Relaxed point defects in Ni5B2 (C2/c)

Each is one defect in a periodic cell, named by the atoms that it adds and removes. Nearby atoms may have rearranged, and its site needn't be the most stable one. Unless it was free, the lattice is the bulk crystal's, which may come from another functional.

One interstitial B atom (B25Ni60), relaxed in r2SCAN with the lattice free:
85
Lattice="4.9382 6.7649 5.0551 -4.9177 6.7635 -5.0731 -1.3459 -0.0154 10.1138" pbc="T T T"
B -2.472 5.642 -2.557
B -4.121 7.753 -2.152
Ni -2.249 4.047 -1.551
Ni -2.249 8.702 -1.626
Ni -3.029 6.482 -0.905
B -1.207 5.449 -0.405
B -1.203 9.955 -0.433
Ni -1.096 2.742 0.348
Ni -1.099 11.782 0.323
B -4.426 5.812 0.388
Ni -1.069 7.274 0.36
Ni -2.59 4.854 0.91
Ni -2.583 9.371 0.902
Ni -0.185 4.885 1.239
Ni -0.172 9.381 1.229
Ni -0.17 0.353 1.25
Ni -3.372 7.108 1.575
Ni 0.744 2.789 2.129
B -1.54 3.579 2.097
Ni 0.766 7.266 2.138
B -1.562 8.103 2.096
Ni 0.708 11.676 2.093
Ni -1.458 10.748 2.846
Ni -1.416 1.753 2.877
B 0.848 5.435 2.912
Ni -1.42 6.274 2.862
B -4.75 7.689 2.902
B 0.861 9.854 2.914
Ni -2.917 4.161 3.424
Ni -2.928 8.672 3.438
Ni 2.696 6.387 3.455
Ni -0.52 4.143 3.771
Ni -0.522 8.63 3.763
Ni -0.483 13.151 3.751
Ni 1.877 4.162 4.105
Ni -3.699 6.415 4.088
Ni 1.882 8.596 4.11
B -1.864 5.457 4.611
B 3.723 7.672 4.646
B -1.859 9.951 4.609
Ni 0.402 10.753 4.647
Ni 0.396 1.765 4.685
Ni 0.407 6.258 4.671
Ni -1.768 2.74 5.386
B 0.504 3.595 5.445
B -5.083 5.82 5.404
Ni -1.753 7.28 5.407
B 0.508 8.082 5.445
Ni -1.759 11.776 5.383
Ni -3.26 4.787 5.904
Ni -3.233 9.437 5.944
Ni 2.357 7.103 5.994
Ni -0.852 0.362 6.301
Ni -0.868 4.883 6.303
Ni -0.829 9.404 6.291
Ni -4.041 7.222 6.55
Ni 1.54 4.864 6.627
Ni 1.577 9.362 6.616
B -2.212 8.18 7.14
Ni 0.044 2.752 7.195
B -2.168 3.516 7.15
B 3.395 5.819 7.165
Ni 0.107 7.286 7.208
Ni 0.068 11.759 7.192
Ni -2.116 1.717 7.943
Ni -2.117 10.768 7.916
B 0.171 5.451 7.962
Ni -2.059 6.357 7.961
B 0.211 9.93 7.958
Ni 2.026 6.406 8.5
Ni -1.202 4.152 8.822
Ni -1.179 8.652 8.825
Ni -1.167 13.149 8.815
Ni 1.21 4.167 9.133
Ni 1.231 8.663 9.152
Ni -0.275 1.763 9.724
Ni -0.252 6.252 9.731
B 3.062 7.675 9.682
Ni -0.282 10.76 9.694
B -0.157 3.598 10.481
B -0.148 8.078 10.487
Ni 1.689 7.108 11.022
Ni 0.871 4.883 11.672
Ni 0.898 9.331 11.68
B 2.718 5.835 12.215
